Relaxed surfaces of SbSc3Te2 (R-3m)

Miller indices refer to the conventional cell with roughly a = 4.1 Å, c = 30.9 Å. A slab's termination, or an adsorbate's site, needn't be the most stable one. Unless it was free, the lattice is the bulk crystal's, which may come from another functional.

A (01-12) slab with Te2 beyond the crystal's formula (6 Sb, 18 Sc and 14 Te atoms), relaxed in r2SCAN+rVV10:
38
Lattice="4.1456 0 0 0 20.9508 0 0 0 28.4997" pbc="T T F"
Te 0 2.136 7.568
Sc 2.073 0.167 8.48
Sb 0 19.187 8.922
Sc 2.073 3.412 9.259
Sc 2.073 17.461 10.04
Te 0 4.964 10.531
Te 0 15.444 10.46
Te 2.073 11.766 10.893
Te 2.073 1.273 11.109
Sc 0 20.243 11.75
Sc 0 9.901 11.879
Sb 2.073 7.994 12.371
Sc 0 13.193 12.379
Sc 0 2.799 12.487
Sb 2.073 18.498 12.645
Sc 0 16.568 13.168
Sc 0 6.245 13.279
Te 2.073 4.174 14.016
Te 2.073 14.597 14.006
Te 0 0.612 14.494
Te 0 11.035 14.484
Sc 2.073 8.964 15.221
Sc 2.073 19.591 15.332
Sb 0 17.661 15.854
Sc 2.073 12.41 16.013
Sc 2.073 2.016 16.121
Sb 0 7.214 16.129
Sc 2.073 5.308 16.621
Sc 2.073 15.916 16.75
Te 0 13.936 17.39
Te 0 3.443 17.606
Te 2.073 10.245 17.969
Te 2.073 20.715 18.039
Sc 0 18.698 18.46
Sc 0 11.797 19.241
Sb 2.073 16.972 19.578
Sc 0 15.041 20.02
Te 2.073 13.073 20.931

A (01-12) slab (4 Sb, 12 Sc and 8 Te atoms), relaxed in r2SCAN+rVV10:
24
Lattice="4.1456 0 0 0 10.4754 0 0 0 28.4997" pbc="T T F"
Te 0 2.174 7.451
Sc 2.073 0.231 8.434
Sb 0 8.75 8.815
Sc 2.073 3.406 9.077
Sc 2.073 7.09 9.924
Te 0 4.992 10.482
Te 2.073 1.343 11.059
Sc 0 9.797 11.658
Sc 0 2.811 12.515
Sb 2.073 8.032 12.564
Sc 0 6.154 13.24
Te 2.073 4.189 14.073
Te 0 0.544 14.426
Sc 2.073 9.055 15.26
Sb 0 7.177 15.936
Sc 2.073 1.923 15.984
Sc 2.073 5.411 16.842
Te 0 3.39 17.44
Te 2.073 10.216 18.018
Sc 0 8.119 18.576
Sc 0 1.327 19.423
Sb 2.073 6.459 19.685
Sc 0 4.502 20.066
Te 2.073 2.56 21.048

A (01-12) slab with Sc4Te6 beyond the crystal's formula (6 Sb, 22 Sc and 18 Te atoms), relaxed in r2SCAN+rVV10:
46
Lattice="8.2913 0 0 0 10.4754 0 0 0 31.995" pbc="T T F"
Te 0 2.925 7.327
Sc 1.782 3.49 9.336
Sc 6.509 3.49 9.336
Te 4.146 4.823 10.333
Te 0 5.09 10.707
Te 2.05 1.206 10.939
Te 6.241 1.206 10.939
Sc 0 9.815 11.977
Sc 4.146 9.826 11.957
Sc 4.146 2.734 12.447
Sb 2.08 7.94 12.361
Sb 6.211 7.94 12.361
Sc 0 2.734 12.518
Sc 4.146 6.176 13.249
Sc 0 6.214 13.346
Te 2.087 4.16 14.053
Te 6.204 4.16 14.053
Te 0 0.556 14.516
Te 4.146 0.575 14.495
Sc 2.082 9.007 15.165
Sc 6.209 9.007 15.165
Sc 2.069 1.956 15.997
Sc 6.222 1.956 15.997
Sb 0 7.194 15.997
Sb 4.146 7.194 15.997
Sc 2.082 5.381 16.83
Sc 6.209 5.381 16.83
Te 4.146 3.338 17.5
Te 0 3.357 17.479
Te 2.087 10.228 17.942
Te 6.204 10.228 17.942
Sc 0 8.174 18.648
Sc 4.146 8.213 18.746
Sc 0 1.179 19.477
Sc 4.146 1.179 19.548
Sb 2.08 6.448 19.634
Sb 6.211 6.448 19.634
Sc 0 4.573 20.018
Sc 4.146 4.562 20.038
Te 2.05 2.707 21.056
Te 6.241 2.707 21.056
Te 0 9.299 21.288
Te 4.146 9.566 21.662
Sc 1.782 0.423 22.659
Sc 6.509 0.423 22.659
Te 0 0.988 24.668
